Relaxed structures from a DFT study of interstitial H at the coincidence interface of B20 CoSi(001) with TiN(001)

They can include metastable forms and reference structures, such as a clean host or a free molecule. Learned potentials proposed many of the starting structures, and made any amorphous part.

A slab (Co48HN36Si48Ti36, net moment 0.8 μB), relaxed in r2SCAN with the first 34 atoms held:
169
Lattice="8.7644 0 0 0 8.7644 0 0 0 33.68" pbc="T T F"
N 5.925 0.057 12.906
N 0.026 2.94 12.932
N 5.936 2.935 12.901
N 2.962 5.871 12.94
Ti 4.413 7.338 12.945
N 0.021 0.053 12.96
N 2.968 0.06 12.958
Ti 1.506 1.495 13.048
N 2.959 2.928 12.961
Ti 4.426 4.424 12.954
Ti 1.547 7.343 13.03
Ti 1.539 4.403 13.104
Ti 7.34 4.397 13.105
N 0.063 5.878 13.096
Ti 7.326 7.345 13.13
Ti 4.462 1.491 13.195
N 5.85 5.879 13.174
Ti 7.349 1.504 13.584
Co 0.425 5.918 15.061
Co 5.097 5.923 15.191
Si 8.553 8.206 15.441
Co 5.052 1.561 15.507
Si 8.507 3.62 15.458
Si 4.158 3.701 15.461
Si 4.182 8.142 15.454
Co 0.649 1.554 15.553
Si 2.824 1.479 16.033
Si 2.768 5.881 15.992
Si 7.205 1.49 16.228
Co 1.906 3.776 16.232
Si 7.161 5.866 16.155
Co 1.953 8.06 16.233
Co 6.333 3.729 16.303
Co 6.362 8.09 16.288
N 1.508 1.493 6.53
N 4.429 1.494 6.511
N 7.352 1.493 6.497
N 1.51 4.418 6.54
N 4.427 4.417 6.543
N 7.352 4.42 6.538
N 1.509 7.334 6.548
N 4.428 7.335 6.54
N 7.353 7.333 6.538
Ti 0.048 0.031 6.705
Ti 2.967 0.035 6.708
Ti 5.892 0.03 6.698
Ti 0.048 2.956 6.702
Ti 2.967 2.953 6.707
Ti 5.892 2.958 6.698
Ti 0.043 5.875 6.743
Ti 2.968 5.876 6.726
Ti 5.896 5.877 6.731
N 0.045 0.035 8.723
N 2.968 0.034 8.712
N 5.895 0.037 8.708
Ti 1.502 1.494 8.748
Ti 4.429 1.495 8.713
Ti 7.358 1.495 8.695
N 0.045 2.951 8.72
N 2.969 2.954 8.715
N 5.894 2.951 8.708
Ti 1.5 4.409 8.75
N 2.967 5.875 8.719
N 5.893 5.876 8.748
Ti 7.354 7.338 8.746
Ti 4.434 4.41 8.768
Ti 7.354 4.413 8.75
N 0.048 5.876 8.773
Ti 1.501 7.341 8.771
Ti 4.434 7.341 8.764
N 7.357 1.494 10.832
Ti 2.952 5.871 10.845
Ti 0.014 0.045 10.902
Ti 2.98 0.045 10.86
Ti 5.913 0.063 10.866
N 1.499 1.493 10.894
N 4.435 1.496 10.885
Ti 0.023 2.946 10.894
Ti 2.974 2.946 10.868
Ti 5.916 2.922 10.864
N 1.5 4.407 10.939
N 4.438 4.41 10.883
N 7.351 4.419 10.933
Ti 0.044 5.872 10.917
Ti 5.899 5.878 10.879
N 1.498 7.346 10.931
N 4.437 7.34 10.878
N 7.351 7.332 10.938
Co 4.11 7.135 17.518
Co 8.518 7.138 17.516
Si 0.64 0.621 17.62
Si 4.992 0.62 17.614
Co 4.092 2.793 17.576
Co 8.498 2.812 17.622
Si 0.597 5.03 17.561
Si 4.971 5.031 17.554
Si 1.966 2.822 18.388
Si 6.342 2.828 18.421
Co 2.844 4.965 18.432
Si 1.979 7.187 18.371
Si 6.363 7.199 18.394
Co 2.859 0.564 18.46
Co 7.251 0.571 18.468
Co 7.231 4.972 18.453
Co 0.659 1.497 19.747
Co 5.036 1.496 19.742
Co 0.652 5.885 19.729
Co 5.031 5.882 19.721
Si 4.159 3.65 19.786
Si 8.552 3.657 19.805
Si 4.167 8.017 19.784
Si 8.556 8.017 19.786
Si 2.798 1.448 20.601
Si 7.18 1.45 20.609
Si 2.795 5.833 20.589
Si 7.175 5.835 20.601
Co 1.93 8.068 20.646
Co 6.312 8.068 20.644
Co 1.929 3.698 20.654
Co 6.303 3.696 20.653
Co 4.111 2.772 21.927
Co 8.494 2.775 21.931
Co 4.111 7.152 21.927
Co 8.498 7.153 21.93
Si 0.606 0.626 21.978
Si 4.987 0.626 21.978
Si 0.607 5.017 21.984
Si 4.984 5.014 21.977
Co 2.845 0.576 22.85
Co 7.225 0.576 22.848
Si 1.975 2.82 22.785
Si 6.354 2.821 22.789
Co 2.843 4.969 22.848
Co 7.224 4.968 22.85
Si 1.974 7.201 22.795
Si 6.358 7.203 22.789
Co 0.664 1.51 24.118
Co 5.047 1.506 24.123
Co 0.656 5.896 24.14
Co 5.051 5.895 24.122
Si 4.155 3.649 24.188
Si 8.538 3.652 24.186
Si 4.16 8.03 24.195
Si 8.542 8.032 24.196
Si 2.794 1.443 25
Si 7.169 1.449 24.995
Co 1.913 3.664 25.002
Co 6.285 3.675 25.012
Si 2.784 5.827 25.008
Si 7.173 5.823 25.011
Co 1.903 8.05 25.035
Co 6.306 8.048 25.029
Co 4.149 2.741 26.292
Co 8.519 2.748 26.282
Co 4.148 7.123 26.284
Co 8.523 7.125 26.368
Si 0.646 0.649 26.498
Si 0.644 4.935 26.542
Si 5.017 0.594 26.571
Si 5.013 4.973 26.562
Co 7.211 0.535 27.117
Co 2.821 0.551 27.121
Co 2.816 4.921 27.118
Co 7.203 4.912 27.13
Si 6.381 2.741 27.17
Si 2.01 2.754 27.178
Si 2.024 7.13 27.215
Si 6.346 7.112 27.181
H 0.336 7.215 27.799
